Relaxed surfaces of Hf3C2Sb2 (R-3m)

Miller indices refer to the conventional cell with roughly a = 3.3 Å, c = 36.2 Å. A slab's termination, or an adsorbate's site, needn't be the most stable one. Unless it was free, the lattice is the bulk crystal's, which may come from another functional.

A (0001) slab (2 C, 3 Hf and 2 Sb atoms), relaxed in RPBE:
7
Lattice="3.3207 0 0 -1.6603 2.8758 0 0 0 25.004" pbc="T T F"
Sb 0 0 7.472
Hf 0 1.917 9.929
C 1.66 0.959 11.111
Hf 0 0 12.502
C 0 1.917 13.893
Hf 1.66 0.959 15.075
Sb 0 0 17.532

A (0001) slab with H added as an adsorbate (8 C, 1 H, 12 Hf and 8 Sb atoms), relaxed in RPBE with the first 16 atoms held:
29
Lattice="6.6413 0 0 -3.3207 5.7516 0 0 0 25.004" pbc="T T F"
Sb 0 0 6.222
Sb 3.321 0 6.222
Sb -1.66 2.876 6.222
Sb 1.66 2.876 6.222
Hf 0 1.917 8.679
Hf 3.321 1.917 8.679
Hf -1.66 4.793 8.679
Hf 1.66 4.793 8.679
C 1.66 0.959 9.861
C 4.981 0.959 9.861
C 0 3.834 9.861
C 3.321 3.834 9.861
Hf 0 0 11.252
Hf 3.321 0 11.252
Hf -1.66 2.876 11.252
Hf 1.66 2.876 11.252
C 0.008 1.913 12.639
C 3.313 1.913 12.639
C -1.66 4.802 12.639
C 1.66 4.793 12.649
Hf 4.981 0.966 13.83
Hf -0.007 3.831 13.83
Hf 3.327 3.831 13.83
Hf 1.66 0.959 13.874
H 1.66 0.959 15.9
Sb -1.66 2.876 16.242
Sb 1.66 3.028 16.284
Sb 0.132 5.675 16.284
Sb 3.189 5.675 16.284

A (0001) slab with H added as an adsorbate (8 C, 1 H, 12 Hf and 8 Sb atoms), relaxed in RPBE with the first 16 atoms held:
29
Lattice="6.6413 0 0 -3.3207 5.7516 0 0 0 25.004" pbc="T T F"
Sb 0 0 6.222
Sb 3.321 0 6.222
Sb -1.66 2.876 6.222
Sb 1.66 2.876 6.222
Hf 0 1.917 8.679
Hf 3.321 1.917 8.679
Hf -1.66 4.793 8.679
Hf 1.66 4.793 8.679
C 1.66 0.959 9.861
C 4.981 0.959 9.861
C 0 3.834 9.861
C 3.321 3.834 9.861
Hf 0 0 11.252
Hf 3.321 0 11.252
Hf -1.66 2.876 11.252
Hf 1.66 2.876 11.252
C 0 1.915 12.646
C 3.321 1.917 12.627
C -1.662 4.794 12.646
C 1.662 4.794 12.646
Hf 1.682 0.971 13.842
Hf 4.959 0.971 13.842
Hf 0 3.834 13.827
Hf 3.321 3.809 13.842
Sb 0 0 16.04
Sb -1.643 2.886 16.258
Sb 1.643 2.886 16.258
Sb 0 5.731 16.258
H 0 0 17.736

A (0001) slab with H added as an adsorbate (8 C, 1 H, 12 Hf and 8 Sb atoms), relaxed in RPBE with the first 16 atoms held:
29
Lattice="6.6413 0 0 -3.3207 5.7516 0 0 0 25.004" pbc="T T F"
Sb 0 0 6.222
Sb 3.321 0 6.222
Sb -1.66 2.876 6.222
Sb 1.66 2.876 6.222
Hf 0 1.917 8.679
Hf 3.321 1.917 8.679
Hf -1.66 4.793 8.679
Hf 1.66 4.793 8.679
C 1.66 0.959 9.861
C 4.981 0.959 9.861
C 0 3.834 9.861
C 3.321 3.834 9.861
Hf 0 0 11.252
Hf 3.321 0 11.252
Hf -1.66 2.876 11.252
Hf 1.66 2.876 11.252
C 0 1.917 12.548
C 3.321 1.91 12.658
C -1.654 4.797 12.658
C 1.654 4.797 12.658
Hf 3.321 3.834 13.822
Hf 1.628 0.977 13.852
Hf 5.013 0.977 13.852
Hf 0 3.798 13.852
H 0 1.917 14.886
Sb 3.321 0 16.237
Sb 1.769 2.938 16.344
Sb 4.873 2.938 16.344
Sb 3.321 5.626 16.344

A (0001) slab with OH added as an adsorbate (8 C, 1 H, 12 Hf, 1 O and 8 Sb atoms), relaxed in RPBE with the first 16 atoms held:
30
Lattice="6.6413 0 0 -3.3207 5.7516 0 0 0 25.004" pbc="T T F"
Sb 0 0 6.222
Sb 3.321 0 6.222
Sb -1.66 2.876 6.222
Sb 1.66 2.876 6.222
Hf 0 1.917 8.679
Hf 3.321 1.917 8.679
Hf -1.66 4.793 8.679
Hf 1.66 4.793 8.679
C 1.66 0.959 9.861
C 4.981 0.959 9.861
C 0 3.834 9.861
C 3.321 3.834 9.861
Hf 0 0 11.252
Hf 3.321 0 11.252
Hf -1.66 2.876 11.252
Hf 1.66 2.876 11.252
C 0 1.914 12.645
C 3.321 1.918 12.622
C -1.664 4.795 12.645
C 1.664 4.794 12.646
Hf 1.685 0.972 13.841
Hf 4.957 0.972 13.84
Hf -0.001 3.835 13.822
Hf 3.321 3.808 13.85
Sb 0.005 0.003 16.052
Sb -1.631 2.884 16.275
Sb 1.629 2.894 16.277
Sb 0.006 5.724 16.271
O 3.312 5.622 18.065
H 0.206 0.757 18.415

A (0001) slab with OH added as an adsorbate (8 C, 1 H, 12 Hf, 1 O and 8 Sb atoms), relaxed in RPBE with the first 16 atoms held:
30
Lattice="6.6413 0 0 -3.3207 5.7516 0 0 0 25.004" pbc="T T F"
Sb 0 0 6.222
Sb 3.321 0 6.222
Sb -1.66 2.876 6.222
Sb 1.66 2.876 6.222
Hf 0 1.917 8.679
Hf 3.321 1.917 8.679
Hf -1.66 4.793 8.679
Hf 1.66 4.793 8.679
C 1.66 0.959 9.861
C 4.981 0.959 9.861
C 0 3.834 9.861
C 3.321 3.834 9.861
Hf 0 0 11.252
Hf 3.321 0 11.252
Hf -1.66 2.876 11.252
Hf 1.66 2.876 11.252
C 3.321 1.907 12.629
C -1.655 4.797 12.638
C 1.655 4.797 12.638
C 0 1.92 12.66
Hf 1.663 0.967 13.849
Hf 4.978 0.967 13.849
Hf 3.321 3.838 13.76
Hf 0 3.827 13.857
Sb 3.321 5.575 16.232
Sb 0 5.733 16.329
Sb 1.694 2.857 16.402
Sb 4.947 2.857 16.402
O 0 2.143 17.952
H 0 2.766 18.705
